Relaxed structures from a DFT study of C on B's site in BN (F-43m)

They can include metastable forms and reference structures, such as a clean host or a free molecule. Learned potentials proposed many of the starting structures, and made any amorphous part.

A periodic cell (B127CN128, charge +1), relaxed in HSE06:
256
Lattice="-7.1926 7.1926 7.1926 7.1926 -7.1926 7.1926 7.1926 7.1926 -7.1926" pbc="T T T"
B 7.171 5.389 -5.389
B 5.389 7.171 -5.389
N 4.492 4.492 -4.492
N 8.087 4.506 -4.506
N 6.291 6.291 -4.495
N 4.506 8.087 -4.506
B 3.591 3.592 -3.591
B 7.187 3.597 -3.597
B 5.388 5.388 -3.589
B 3.597 7.187 -3.597
N 4.49 2.693 -2.693
N 8.09 2.701 -2.701
N 2.693 4.491 -2.693
N 6.291 4.494 -2.697
N 4.494 6.291 -2.697
N 2.7 8.09 -2.701
B 3.594 1.794 -1.794
B 7.191 1.799 -1.799
B 10.781 1.804 -1.804
B 1.794 3.595 -1.794
B 5.392 3.593 -1.795
B 8.987 3.599 -1.801
B 3.593 5.392 -1.795
B 7.191 5.394 -1.796
B 1.799 7.191 -1.799
B 5.394 7.191 -1.796
B 3.599 8.988 -1.801
B 1.804 10.782 -1.804
N 0.864 0.864 -0.864
N 4.494 0.898 -0.898
N 8.091 0.9 -0.9
N 11.688 0.901 -0.901
N 2.686 2.686 -0.895
N 6.292 2.697 -0.898
N 9.889 2.698 -0.902
N 0.897 4.494 -0.898
N 4.492 4.492 -0.897
N 8.091 4.496 -0.9
N 2.697 6.293 -0.898
N 6.292 6.293 -0.899
N 0.9 8.091 -0.9
N 4.495 8.091 -0.9
N 2.698 9.889 -0.902
N 0.901 11.688 -0.901
C 0 0 0
B 3.602 0 0
B 7.192 0 0
B 10.782 0 0
B 1.803 1.803 0.022
B 5.396 1.799 0.002
B 8.989 1.799 -0.002
B 0 3.603 0
B 3.595 3.596 0.005
B 7.192 3.596 0
B 1.798 5.396 0.002
B 5.393 5.394 0.001
B 0 7.193 0
B 3.596 7.193 0
B 1.798 8.989 -0.002
B 0 10.782 0
N 0.864 -0.864 0.864
N 4.494 -0.898 0.898
N 8.091 -0.9 0.9
N 11.688 -0.902 0.902
N -0.864 0.864 0.864
N 2.697 0.901 0.902
N 6.293 0.9 0.9
N 9.891 0.898 0.898
N 0.901 2.697 0.902
N 4.496 2.698 0.902
N 8.092 2.697 0.899
N -0.898 4.494 0.898
N 2.698 4.496 0.902
N 6.294 4.496 0.9
N 0.9 6.294 0.9
N 4.495 6.294 0.9
N -0.9 8.091 0.9
N 2.697 8.092 0.899
N 0.897 9.891 0.898
N -0.902 11.688 0.902
B 3.594 -1.794 1.794
B 7.191 -1.799 1.799
B 10.781 -1.805 1.805
B 1.803 0.022 1.804
B 5.396 0.002 1.799
B 8.989 -0.002 1.799
B 0.021 1.803 1.804
B 3.603 1.804 1.805
B 7.194 1.799 1.799
B 10.79 1.794 1.794
B -1.794 3.595 1.794
B 1.804 3.603 1.805
B 5.397 3.599 1.801
B 8.993 3.593 1.795
B 0.001 5.396 1.799
B 3.599 5.397 1.801
B 7.194 5.394 1.796
B -1.799 7.191 1.799
B 1.799 7.194 1.799
B 5.394 7.194 1.796
B -0.002 8.989 1.799
B 3.593 8.993 1.795
B -1.805 10.782 1.805
B 1.794 10.79 1.794
N 4.49 -2.693 2.693
N 8.09 -2.701 2.701
N 2.686 -0.895 2.686
N 6.292 -0.899 2.697
N 9.889 -0.902 2.698
N 0.901 0.901 2.698
N 4.496 0.902 2.698
N 8.092 0.898 2.697
N -0.895 2.686 2.686
N 2.7 2.701 2.701
N 6.295 2.701 2.701
N 9.894 2.693 2.693
N -2.694 4.491 2.693
N 0.901 4.496 2.698
N 4.499 4.499 2.702
N 8.094 4.494 2.697
N -0.899 6.293 2.697
N 2.7 6.295 2.701
N 6.295 6.295 2.698
N -2.701 8.09 2.701
N 0.898 8.092 2.697
N 4.494 8.094 2.697
N -0.902 9.889 2.698
N 2.693 9.895 2.693
B 3.591 -3.592 3.592
B 7.187 -3.597 3.597
B 1.794 -1.794 3.595
B 5.392 -1.795 3.594
B 8.987 -1.801 3.599
B 0 0 3.603
B 3.595 0.005 3.596
B 7.192 0 3.596
B -1.794 1.794 3.595
B 1.804 1.804 3.604
B 5.397 1.801 3.599
B 8.993 1.795 3.594
B -3.592 3.592 3.592
B 0.005 3.596 3.596
B 3.601 3.601 3.601
B 7.197 3.597 3.597
B -1.796 5.392 3.594
B 1.8 5.397 3.599
B 5.398 5.398 3.598
B -3.597 7.187 3.597
B 0 7.193 3.596
B 3.597 7.198 3.597
B -1.801 8.988 3.599
B 1.795 8.993 3.594
N 4.492 -4.492 4.492
N 8.087 -4.506 4.506
N 2.693 -2.693 4.491
N 6.291 -2.697 4.494
N 0.897 -0.898 4.494
N 4.492 -0.897 4.492
N 8.091 -0.9 4.496
N -0.898 0.898 4.494
N 2.698 0.902 4.496
N 6.294 0.9 4.496
N -2.694 2.693 4.491
N 0.901 2.698 4.496
N 4.499 2.702 4.499
N 8.094 2.697 4.494
N -4.492 4.492 4.492
N -0.898 4.492 4.492
N 2.702 4.499 4.499
N 6.297 4.506 4.506
N -2.697 6.291 4.494
N 0.9 6.294 4.496
N 4.506 6.298 4.506
N -4.507 8.087 4.506
N -0.9 8.091 4.496
N 2.696 8.094 4.494
B 7.171 -5.389 5.389
B 5.388 -3.589 5.388
B 3.593 -1.795 5.392
B 7.191 -1.796 5.394
B 1.798 0.002 5.396
B 5.393 0.001 5.394
B 0.001 1.799 5.396
B 3.599 1.801 5.398
B 7.194 1.796 5.394
B -1.796 3.593 5.392
B 1.8 3.599 5.398
B 5.398 3.598 5.399
B -3.59 5.388 5.388
B 0.001 5.394 5.394
B 3.598 5.398 5.399
B 7.214 5.389 5.389
B -5.39 7.171 5.389
B -1.797 7.191 5.394
B 1.796 7.194 5.394
B 5.389 7.214 5.389
N 6.291 -4.495 6.291
N 4.494 -2.697 6.291
N 2.696 -0.899 6.293
N 6.292 -0.899 6.293
N 0.9 0.9 6.294
N 4.495 0.9 6.294
N -0.899 2.697 6.293
N 2.7 2.701 6.295
N 6.295 2.698 6.295
N -2.697 4.494 6.291
N 0.9 4.496 6.294
N 4.506 4.506 6.298
N -4.496 6.291 6.291
N -0.899 6.293 6.293
N 2.698 6.295 6.295
N 6.328 6.329 6.329
B 5.389 -5.389 7.171
B 3.597 -3.597 7.188
B 1.799 -1.799 7.191
B 5.394 -1.796 7.191
B 0 0 7.193
B 3.596 0 7.193
B -1.799 1.799 7.191
B 1.799 1.799 7.194
B 5.394 1.796 7.194
B -3.597 3.597 7.188
B 0 3.596 7.193
B 3.597 3.597 7.198
B -5.39 5.389 7.171
B -1.797 5.394 7.191
B 1.796 5.394 7.194
B 5.389 5.389 7.214
N 4.506 -4.506 8.088
N 2.7 -2.701 8.09
N 0.9 -0.9 8.092
N 4.495 -0.9 8.091
N -0.9 0.9 8.092
N 2.696 0.898 8.093
N -2.701 2.701 8.09
N 0.898 2.697 8.093
N 4.494 2.697 8.094
N -4.507 4.506 8.088
N -0.9 4.496 8.091
N 2.696 4.494 8.094
B 3.599 -1.801 8.988
B 1.798 -0.002 8.989
B -0.002 1.799 8.989
B 3.593 1.795 8.993
B -1.801 3.599 8.988
B 1.795 3.593 8.993
N 2.698 -0.902 9.889
N 0.897 0.898 9.891
N -0.902 2.698 9.889
N 2.693 2.693 9.895
B 1.804 -1.804 10.782
B 0 0 10.783
B -1.805 1.804 10.782
B 1.794 1.794 10.791
N 0.901 -0.901 11.688
N -0.902 0.901 11.688

A periodic cell (B127CN128, charge -1), relaxed in HSE06:
256
Lattice="-7.1926 7.1926 7.1926 7.1926 -7.1926 7.1926 7.1926 7.1926 -7.1926" pbc="T T T"
C 6.855 6.798 -6.798
N 6.269 8.046 -6.266
B 6.927 5.667 -5.667
N 6.243 6.328 -4.469
N 8.138 4.439 -4.439
B 3.599 3.6 -3.599
B 7.223 3.609 -3.608
B 10.79 3.591 -3.591
B 5.395 5.392 -3.591
B 8.974 5.363 -3.614
B 7.187 7.185 -3.597
B 5.386 8.992 -3.591
N 4.505 2.704 -2.704
N 8.096 2.68 -2.68
N 2.7 4.504 -2.701
N 6.297 4.498 -2.697
N 4.487 6.297 -2.691
N 8.088 6.29 -2.701
N 6.289 8.095 -2.695
B 3.603 1.809 -1.808
B 7.197 1.797 -1.797
B 10.793 1.795 -1.795
B 1.806 3.599 -1.806
B 5.402 3.602 -1.804
B 8.995 3.592 -1.799
B 3.596 5.398 -1.797
B 7.193 5.394 -1.805
B 1.791 7.194 -1.791
B 5.391 7.194 -1.796
B 3.591 8.994 -1.792
B 1.798 10.794 -1.794
N 0.987 0.987 -0.987
N 4.502 0.904 -0.904
N 8.09 0.895 -0.895
N 11.69 0.893 -0.893
N 2.725 2.725 -0.907
N 6.296 2.699 -0.899
N 9.894 2.692 -0.893
N 0.9 4.495 -0.899
N 4.503 4.505 -0.9
N 8.093 4.495 -0.899
N 2.694 6.295 -0.896
N 6.293 6.296 -0.898
N 0.895 8.094 -0.895
N 4.492 8.094 -0.896
N 2.694 9.894 -0.895
N 0.901 11.695 -0.894
B 3.598 0.006 -0.006
B 7.191 0 0
B 10.773 -0.004 0.004
B 1.794 1.789 -0.048
B 5.396 1.802 -0.003
B 8.987 1.799 0.001
B 0.003 3.586 -0.001
B 3.604 3.604 -0.009
B 7.192 3.599 -0.002
B 1.796 5.392 0.001
B 5.396 5.398 -0.001
B 8.99 5.392 -0.002
B -0.002 7.193 0.002
B 3.593 7.194 0.004
B 7.19 7.191 0
B 1.793 8.998 0.009
B 5.391 8.992 0.003
B -0.006 10.789 0.007
N 0.96 -0.877 0.877
N 4.5 -0.897 0.898
N 8.088 -0.899 0.899
N 11.641 -0.906 0.906
N 2.71 0.91 0.89
N 6.294 0.901 0.9
N 9.88 0.902 0.902
N 0.899 2.691 0.892
N 4.501 2.703 0.898
N 8.089 2.7 0.901
N 11.696 2.684 0.902
N -0.899 4.493 0.9
N 2.698 4.496 0.899
N 6.294 4.498 0.9
N 9.891 4.492 0.9
N 0.898 6.293 0.9
N 4.494 6.294 0.901
N 8.091 6.292 0.9
N 2.696 8.092 0.902
N 6.292 8.091 0.901
N 0.895 9.894 0.903
B 3.593 -1.797 1.797
B 7.19 -1.797 1.797
B 10.769 -1.803 1.803
B 1.816 0.016 1.785
B 5.393 0 1.797
B 8.984 0.001 1.801
B 12.518 0.013 1.844
B 0.014 1.783 1.787
B 3.598 1.8 1.787
B 7.19 1.801 1.799
B 10.775 1.804 1.803
B -1.796 3.591 1.796
B 1.796 3.589 1.789
B 5.395 3.599 1.798
B 8.986 3.601 1.801
B -0.001 5.392 1.796
B 3.595 5.394 1.799
B 7.191 5.396 1.801
B 1.798 7.195 1.801
B 5.395 7.191 1.802
B 0 8.998 1.799
B 3.598 8.989 1.807
B -1.798 10.784 1.801
B 1.781 10.807 1.83
N 4.496 -2.699 2.699
N 8.089 -2.691 2.691
N 11.684 -2.696 2.696
N 2.696 -0.901 2.69
N 6.292 -0.899 2.698
N 9.877 -0.897 2.703
N 0.901 0.894 2.691
N 4.496 0.899 2.695
N 8.087 0.902 2.7
N 11.647 0.914 2.718
N -0.902 2.684 2.689
N 2.696 2.696 2.694
N 6.292 2.701 2.701
N 9.881 2.704 2.7
N -2.697 4.492 2.696
N 0.896 4.492 2.693
N 4.495 4.497 2.7
N 8.089 4.499 2.701
N -0.899 6.293 2.695
N 2.698 6.293 2.701
N 6.294 6.293 2.7
N 0.9 8.092 2.698
N 4.501 8.086 2.702
N -0.896 9.89 2.695
N 2.713 9.875 2.702
B 7.198 -3.592 3.592
B 5.393 -1.802 3.598
B 8.986 -1.797 3.598
B 3.591 -0.007 3.59
B 7.189 -0.001 3.598
B 10.77 0.002 3.611
B 1.798 1.794 3.591
B 5.391 1.796 3.594
B 8.984 1.802 3.601
B -0.002 3.59 3.59
B 3.592 3.594 3.592
B 7.191 3.602 3.603
B -1.798 5.395 3.594
B 1.793 5.392 3.592
B 5.396 5.397 3.602
B -3.589 7.201 3.589
B -0.001 7.195 3.594
B 3.602 7.192 3.603
B -1.791 8.997 3.59
B 1.803 8.992 3.601
N 4.502 -4.501 4.502
N 8.099 -4.469 4.469
N 2.713 -2.701 4.51
N 6.294 -2.698 4.496
N 4.495 -0.901 4.495
N 8.087 -0.898 4.499
N 2.694 0.895 4.492
N 6.291 0.899 4.496
N 9.878 0.903 4.505
N -2.702 2.701 4.499
N 0.895 2.693 4.491
N 4.491 2.694 4.492
N 8.088 2.701 4.5
N -4.496 4.499 4.497
N -0.9 4.492 4.492
N 2.689 4.493 4.489
N 6.291 4.504 4.509
N -2.691 6.295 4.489
N 0.896 6.292 4.493
N 4.504 6.291 4.509
N -4.468 8.1 4.468
N -0.897 8.092 4.494
N 2.701 8.086 4.501
B 7.243 -5.404 5.404
B 5.403 -3.605 5.399
B 3.598 -1.807 5.396
B 7.191 -1.802 5.397
B 1.793 -0.009 5.388
B 5.391 -0.003 5.394
B -0.005 1.796 5.394
B 3.591 1.792 5.391
B 7.188 1.799 5.397
B -1.802 3.598 5.397
B 1.791 3.592 5.391
B 5.386 3.592 5.393
B -3.595 5.405 5.393
B -0.003 5.393 5.392
B 3.582 5.39 5.388
B 7.207 5.406 5.41
B -5.399 7.241 5.404
B -1.797 7.196 5.391
B 1.795 7.191 5.394
B 5.411 7.206 5.41
N 6.303 -4.502 6.296
N 4.501 -2.702 6.299
N 2.696 -0.902 6.293
N 6.292 -0.9 6.295
N 0.895 0.895 6.292
N 4.492 0.896 6.291
N -0.902 2.697 6.294
N 2.685 2.688 6.29
N 6.289 2.695 6.29
N -2.697 4.497 6.294
N 0.894 4.493 6.291
N 4.454 4.475 6.279
N -4.482 6.303 6.282
N -0.899 6.293 6.292
N 2.688 6.291 6.291
N 6.269 6.266 6.339
B 5.411 -5.41 7.179
B 3.602 -3.603 7.194
B 5.395 -1.802 7.195
B 3.593 -0.003 7.191
B 1.791 1.791 7.191
B 5.391 1.796 7.192
B -3.601 3.603 7.2
B -0.004 3.594 7.194
B 3.578 3.582 7.191
B 5.325 5.349 7.18
B -5.377 5.408 7.177
B -1.8 5.396 7.193
B 1.791 5.392 7.192
N 4.494 -0.901 8.091
N 2.694 0.896 8.09
N 6.293 0.898 8.089
N -2.698 2.697 8.094
N 0.895 2.694 8.091
N 4.487 2.691 8.088
N -4.496 4.503 8.094
N -0.9 4.495 8.092
N 2.684 4.489 8.09
N 6.243 4.469 8.058
B 3.595 -1.799 8.991
B 1.796 -0.001 8.993
B 5.396 0.002 8.987
B -0.001 1.796 8.995
B 3.596 1.797 8.987
B -1.8 3.595 8.994
B 1.793 3.595 8.99
N 2.698 -0.899 9.889
N 0.9 0.899 9.89
N 4.503 0.9 9.88
N -0.899 2.696 9.891
N 2.7 2.701 9.881
B 3.592 -3.592 10.791
B 1.796 -1.789 10.797
B 0.003 0.001 10.799
B -1.789 1.793 10.798
B 1.806 1.806 10.786
N 0.899 -0.892 11.695
N -0.89 0.897 11.695

A periodic cell (B127CN128, charge +1), relaxed in DD-r2SCAN (22.4% exact exchange):
256
Lattice="-7.1836 7.1836 7.1836 7.1836 -7.1836 7.1836 7.1836 7.1836 -7.1836" pbc="T T T"
B 7.16 5.382 -5.382
B 5.381 7.161 -5.382
N 4.485 4.486 -4.486
N 8.076 4.501 -4.5
N 6.282 6.283 -4.489
N 4.5 8.077 -4.5
B 3.586 3.587 -3.586
B 7.177 3.592 -3.592
B 5.38 5.381 -3.584
B 3.591 7.178 -3.592
N 4.484 2.69 -2.689
N 8.079 2.697 -2.697
N 2.689 4.485 -2.689
N 6.282 4.489 -2.693
N 4.488 6.283 -2.693
N 2.696 8.08 -2.697
B 3.589 1.792 -1.791
B 7.181 1.797 -1.796
B 10.767 1.802 -1.802
B 1.791 3.59 -1.791
B 5.384 3.589 -1.792
B 8.975 3.595 -1.798
B 3.588 5.385 -1.792
B 7.181 5.387 -1.794
B 1.795 7.182 -1.796
B 5.386 7.182 -1.794
B 3.594 8.976 -1.798
B 1.801 10.768 -1.802
N 0.862 0.863 -0.863
N 4.487 0.896 -0.896
N 8.08 0.899 -0.898
N 11.672 0.9 -0.9
N 2.682 2.683 -0.893
N 6.284 2.693 -0.897
N 9.876 2.695 -0.9
N 0.895 4.489 -0.896
N 4.485 4.486 -0.896
N 8.08 4.49 -0.898
N 2.692 6.285 -0.897
N 6.284 6.285 -0.897
N 0.898 8.081 -0.898
N 4.489 8.081 -0.898
N 2.694 9.877 -0.9
N 0.899 11.673 -0.9
C -0.001 0 0
B 3.597 0 0
B 7.183 0 0
B 10.768 0 0
B 1.8 1.802 0.023
B 5.388 1.796 0.002
B 8.977 1.796 -0.001
B -0.001 3.598 0
B 3.59 3.591 0.006
B 7.182 3.592 0
B 1.795 5.39 0.002
B 5.386 5.387 0.002
B -0.001 7.184 0
B 3.591 7.184 0
B 1.795 8.978 -0.001
B -0.001 10.769 0
N 0.862 -0.863 0.863
N 4.487 -0.896 0.897
N 8.08 -0.899 0.899
N 11.672 -0.9 0.901
N -0.864 0.863 0.863
N 2.693 0.9 0.901
N 6.285 0.899 0.899
N 9.878 0.896 0.897
N 0.899 2.694 0.901
N 4.489 2.695 0.901
N 8.081 2.693 0.898
N -0.898 4.489 0.897
N 2.694 4.49 0.901
N 6.285 4.49 0.899
N 0.898 6.286 0.899
N 4.489 6.286 0.899
N -0.9 8.081 0.899
N 2.692 8.082 0.898
N 0.895 9.879 0.897
N -0.902 11.673 0.901
B 3.589 -1.792 1.792
B 7.181 -1.797 1.797
B 10.767 -1.802 1.803
B 1.8 0.022 1.802
B 5.388 0.002 1.797
B 8.977 -0.002 1.797
B 0.021 1.802 1.802
B 3.598 1.802 1.803
B 7.184 1.797 1.797
B 10.776 1.792 1.792
B -1.793 3.59 1.792
B 1.801 3.599 1.803
B 5.39 3.595 1.799
B 8.981 3.589 1.793
B 0.001 5.39 1.797
B 3.594 5.391 1.799
B 7.184 5.387 1.794
B -1.798 7.182 1.797
B 1.795 7.185 1.797
B 5.386 7.185 1.794
B -0.003 8.978 1.797
B 3.588 8.982 1.793
B -1.804 10.768 1.803
B 1.791 10.777 1.792
N 4.484 -2.69 2.69
N 8.079 -2.697 2.698
N 2.682 -0.894 2.683
N 6.284 -0.897 2.694
N 9.876 -0.901 2.695
N 0.899 0.9 2.694
N 4.489 0.901 2.695
N 8.081 0.897 2.694
N -0.895 2.683 2.683
N 2.696 2.697 2.698
N 6.286 2.697 2.698
N 9.881 2.69 2.69
N -2.691 4.485 2.69
N 0.9 4.49 2.695
N 4.493 4.494 2.699
N 8.083 4.489 2.694
N -0.898 6.285 2.694
N 2.696 6.288 2.698
N 6.286 6.287 2.696
N -2.698 8.08 2.698
N 0.896 8.082 2.694
N 4.488 8.084 2.694
N -0.902 9.877 2.695
N 2.689 9.882 2.69
B 3.586 -3.587 3.587
B 7.177 -3.592 3.593
B 1.791 -1.792 3.591
B 5.384 -1.793 3.589
B 8.975 -1.799 3.595
B -0.001 0 3.599
B 3.59 0.005 3.592
B 7.183 0 3.592
B -1.793 1.792 3.591
B 1.801 1.802 3.6
B 5.39 1.799 3.595
B 8.981 1.793 3.589
B -3.588 3.587 3.587
B 0.004 3.591 3.592
B 3.596 3.597 3.597
B 7.188 3.592 3.593
B -1.794 5.385 3.589
B 1.798 5.391 3.595
B 5.391 5.392 3.594
B -3.593 7.178 3.593
B -0.001 7.184 3.592
B 3.591 7.189 3.593
B -1.8 8.976 3.595
B 1.792 8.982 3.589
N 4.485 -4.486 4.487
N 8.076 -4.501 4.501
N 2.689 -2.69 4.485
N 6.282 -2.693 4.489
N 0.895 -0.896 4.489
N 4.485 -0.896 4.487
N 8.08 -0.899 4.491
N -0.898 0.896 4.489
N 2.694 0.901 4.491
N 6.285 0.899 4.491
N -2.691 2.69 4.485
N 0.9 2.695 4.491
N 4.493 2.699 4.494
N 8.083 2.693 4.489
N -4.487 4.486 4.487
N -0.897 4.486 4.487
N 2.698 4.494 4.494
N 6.289 4.501 4.501
N -2.694 6.283 4.489
N 0.898 6.286 4.491
N 4.5 6.29 4.501
N -4.502 8.077 4.501
N -0.9 8.081 4.491
N 2.692 8.084 4.489
B 7.16 -5.382 5.382
B 5.38 -3.584 5.382
B 3.588 -1.793 5.385
B 7.181 -1.794 5.388
B 1.795 0.002 5.39
B 5.386 0.001 5.387
B 0.001 1.796 5.39
B 3.594 1.799 5.391
B 7.184 1.794 5.388
B -1.794 3.589 5.385
B 1.798 3.595 5.391
B 5.391 3.593 5.392
B -3.586 5.381 5.382
B 0 5.387 5.387
B 3.592 5.392 5.392
B 7.205 5.382 5.382
B -5.383 7.161 5.382
B -1.795 7.182 5.388
B 1.793 7.185 5.388
B 5.381 7.206 5.382
N 6.282 -4.49 6.284
N 4.488 -2.693 6.283
N 2.692 -0.897 6.285
N 6.284 -0.898 6.285
N 0.898 0.899 6.286
N 4.489 0.899 6.287
N -0.898 2.693 6.285
N 2.696 2.697 6.288
N 6.286 2.695 6.288
N -2.694 4.489 6.283
N 0.898 4.49 6.287
N 4.5 4.501 6.291
N -4.491 6.283 6.284
N -0.899 6.285 6.285
N 2.694 6.287 6.288
N 6.319 6.321 6.321
B 5.381 -5.382 7.162
B 3.591 -3.592 7.179
B 1.795 -1.797 7.183
B 5.386 -1.794 7.182
B -0.001 0 7.184
B 3.591 0 7.184
B -1.798 1.797 7.183
B 1.795 1.797 7.186
B 5.386 1.794 7.186
B -3.593 3.592 7.179
B -0.001 3.592 7.184
B 3.591 3.592 7.189
B -5.383 5.382 7.162
B -1.795 5.387 7.182
B 1.793 5.387 7.186
B 5.381 5.382 7.206
N 4.5 -4.501 8.078
N 2.696 -2.697 8.08
N 0.898 -0.899 8.082
N 4.489 -0.899 8.081
N -0.9 0.899 8.082
N 2.692 0.897 8.083
N -2.698 2.697 8.08
N 0.896 2.693 8.083
N 4.488 2.693 8.085
N -4.502 4.501 8.078
N -0.9 4.49 8.081
N 2.692 4.489 8.085
B 3.594 -1.799 8.977
B 1.795 -0.002 8.978
B -0.003 1.796 8.978
B 3.588 1.793 8.983
B -1.8 3.595 8.977
B 1.792 3.589 8.983
N 2.694 -0.901 9.877
N 0.895 0.896 9.879
N -0.902 2.695 9.877
N 2.689 2.69 9.883
B 1.801 -1.802 10.769
B -0.001 0 10.769
B -1.804 1.802 10.769
B 1.791 1.792 10.778
N 0.899 -0.9 11.674
N -0.902 0.9 11.674
